Relaxed structures from a DFT study of the aqueous equilibrium [TeO(HO2)2(OH)3]⁻ + H2O2 ⇌ [TeO(HO2)3(OH)2]⁻ + H2O; ligand, in any protonation state: peroxide

They can include metastable forms and fragments. Learned potentials proposed many of the starting structures.

A dissolved species (5 H, 9 O and 1 Te atoms, charge -1, singlet), relaxed in B3LYP-D4 in a continuum of water:
15
pbc="F F F"
Te 0.093 0.499 -0.198
O 0.171 2.667 1.764
O -0.44 1.361 1.611
O 2.146 -1.553 0.303
O 1.647 -0.359 0.902
O -2.118 -1.441 -0.03
O -0.935 -1.098 0.681
O 1.006 2.05 -0.662
O 0.552 -0.633 -1.763
O -1.578 1.034 -1.101
H -1.811 -2.115 -0.667
H 0.618 2.791 0.877
H 1.63 -2.254 0.746
H -2.227 0.309 -0.995
H 1.247 -1.258 -1.469

A dissolved species (5 H, 9 O and 1 Te atoms, charge -1, singlet), relaxed in B3LYP-D4 in a continuum of water:
15
pbc="F F F"
Te 0.572 -0.231 0.036
O -1.551 1.606 -0.904
O -1.192 0.882 0.265
O 2.006 0.312 2.519
O 1.252 1.022 1.538
O -1.737 -1.014 -1.708
O -0.351 -1.287 -1.505
O 1.184 1.167 -1.264
O 2.079 -1.277 -0.137
O -0.286 -1.426 1.4
H -1.952 0.898 -1.458
H 2.91 0.314 2.15
H -2.182 -1.593 -1.06
H 0.41 1.708 -1.516
H -1.163 -1.08 1.644

A dissolved species (5 H, 9 O and 1 Te atoms, charge -1, singlet), relaxed in B3LYP-D4 in a continuum of water:
15
pbc="F F F"
Te 0.246 0.547 -0.078
O -1.497 -1.798 -0.505
O -1.523 -0.389 -0.677
O 0.996 -2.084 1.061
O 0.357 -0.869 1.449
O -0.517 2.619 1.831
O -1.107 1.455 1.203
O -0.148 1.752 -1.6
O 1.599 1.643 0.57
O 1.299 -0.625 -1.283
H 0.447 2.523 1.585
H -1.139 -2.119 -1.355
H 0.244 -2.614 0.727
H -0.844 1.364 -2.161
H 1.587 -1.405 -0.765

A dissolved species (5 H, 9 O and 1 Te atoms, charge -1, singlet), relaxed in B3LYP-D4 in a continuum of water:
15
pbc="F F F"
Te 0.186 0.465 -0.122
O -1.614 -1.814 -0.537
O -1.597 -0.409 -0.74
O 0.827 -2.161 1.092
O 0.214 -0.92 1.437
O -0.518 2.605 1.731
O -1.147 1.453 1.12
O -0.217 1.58 -1.713
O 1.577 1.517 0.532
O 1.213 -0.772 -1.283
H 0.446 2.46 1.511
H -1.254 -2.163 -1.375
H 0.069 -2.676 0.749
H 0.339 2.379 -1.665
H 1.477 -1.542 -0.738

A dissolved species (5 H, 9 O and 1 Te atoms, charge -1, singlet), relaxed in B3LYP-D4 in a continuum of water:
15
pbc="F F F"
Te 0.383 -0.365 -0.201
O 2.662 0.157 -1.909
O 1.387 0.765 -1.59
O -2.007 1.312 0.106
O -1.163 0.837 -0.932
O -1.156 -0.569 2.311
O -0.963 -1.269 1.083
O 0.758 1.072 1.136
O 1.909 -1.371 0.134
O -0.284 -1.7 -1.528
H -1.573 2.139 0.389
H -1.872 0.058 2.081
H 0.291 0.844 1.965
H 2.774 -0.504 -1.169
H -1.145 -1.406 -1.877

A dissolved species (5 H, 9 O and 1 Te atoms, charge -1, singlet), relaxed in B3LYP-D4 in a continuum of water:
15
pbc="F F F"
Te 0 0.186 -0.161
O 0.108 -2.769 -0.067
O -0.631 -1.713 -0.686
O 2.255 -1.483 -0.429
O 1.704 -0.642 0.593
O -1.268 1.135 2.314
O -1.032 -0.089 1.625
O 0.518 2.013 0.384
O 0.94 0.436 -1.876
O -1.697 0.776 -0.976
H 1.076 -2.507 -0.291
H -2.156 1.397 2.003
H 0.023 2.231 1.201
H 1.678 -0.22 -1.824
H -1.52 1.249 -1.81

A dissolved species (5 H, 9 O and 1 Te atoms, charge -1, singlet), relaxed in B3LYP-D4 in a continuum of water:
15
pbc="F F F"
Te -0.743 -0.107 0.375
O 0.552 2.488 1.005
O -0.751 1.9 0.927
O 1.822 -0.897 1.571
O 0.497 -0.544 1.973
O -1.368 -0.127 -2.5
O -1.786 0.509 -1.295
O 0.893 0.375 -0.709
O -2.266 -0.392 1.387
O -0.619 -1.982 -0.271
H 0.952 2.263 0.138
H -0.639 0.442 -2.812
H 1.666 -0.018 -0.257
H 0.022 -2.045 -1.001
H 1.769 -1.866 1.467

A dissolved species (5 H, 9 O and 1 Te atoms, charge -1, singlet), relaxed in B3LYP-D4 in a continuum of water:
15
pbc="F F F"
Te 0.033 0.162 -0.182
O 0.101 -2.779 -0.036
O -0.611 -1.731 -0.696
O 2.276 -1.528 -0.404
O 1.727 -0.661 0.598
O -1.339 1.188 2.192
O -0.913 -0.066 1.666
O 0.509 2.023 0.281
O 0.987 0.373 -1.895
O -1.673 0.68 -1.026
H 1.075 -2.54 -0.255
H -2.247 1.282 1.844
H -0.021 2.278 1.065
H 1.719 -0.288 -1.826
H -1.622 1.607 -1.326

A dissolved species (5 H, 9 O and 1 Te atoms, charge -1, singlet), relaxed in B3LYP-D4 in a continuum of water:
15
pbc="F F F"
Te -0.227 -0.019 0.06
O 0.043 2.823 0.763
O 0.16 1.522 1.353
O 0.13 -2.719 -1.017
O -0.733 -1.599 -1.163
O 1.165 1.977 -1.346
O -0.083 1.282 -1.493
O 1.724 -0.389 -0.103
O -0.313 -1.18 1.644
O -2.183 0.327 0.163
H 0.64 2.73 -0.07
H -0.281 -3.221 -0.287
H 2.045 0.403 -0.601
H 0.586 -1.419 1.937
H -2.672 -0.517 0.159

A dissolved species with 12 outer waters (29 H, 21 O and 1 Te atoms, charge -1, singlet), relaxed in B3LYP-D4 in a continuum of water:
51
pbc="F F F"
Te -0.031 0.746 -0.322
O -2.128 -1.137 -1.265
O -1.859 0.252 -1.177
O 0.088 -1.207 1.886
O -0.784 -0.209 1.374
O -0.508 3.201 1.176
O -1.203 2.361 0.227
O 0.327 1.691 -2.017
O 1.433 1.515 0.571
O 0.776 -0.933 -0.958
H 0.427 2.852 1.13
H -1.883 -1.341 -2.224
H -0.261 -2.025 1.429
H 0.507 1.027 -2.728
H 1.609 -1.176 -0.454
O -4.183 1.217 2.013
H -4.095 0.328 1.6
H -3.325 1.383 2.466
O -1.674 1.64 3.238
H -1.31 2.4 2.74
H -1.307 0.885 2.728
O 1.136 -0.47 -3.634
H 1.15 -0.832 -2.72
H 2.029 -0.058 -3.742
O 3.749 0.903 -0.765
H 2.927 1.248 -0.337
H 3.722 -0.045 -0.516
O 3.528 0.855 -3.499
H 3.622 0.887 -2.511
H 4.34 0.433 -3.817
O 2.117 0.942 3.089
H 1.823 1.148 2.158
H 2.723 1.66 3.327
O -4.491 3.03 -0.028
H -5.435 3.244 -0.036
H -4.388 2.379 0.71
O 3.08 -1.668 0.141
H 3.377 -2.54 -0.157
H 3.167 -1.665 1.134
O -1.481 -1.437 -3.798
H -1.461 -2.351 -4.122
H -0.566 -1.102 -3.92
O 3.324 -1.471 2.815
H 2.891 -0.591 2.976
H 2.773 -2.112 3.29
O -1.102 -3.133 0.474
H -0.473 -3.69 -0.01
H -1.409 -2.471 -0.182
O -4.088 -1.297 0.795
H -3.468 -1.309 0.039
H -3.73 -1.956 1.41
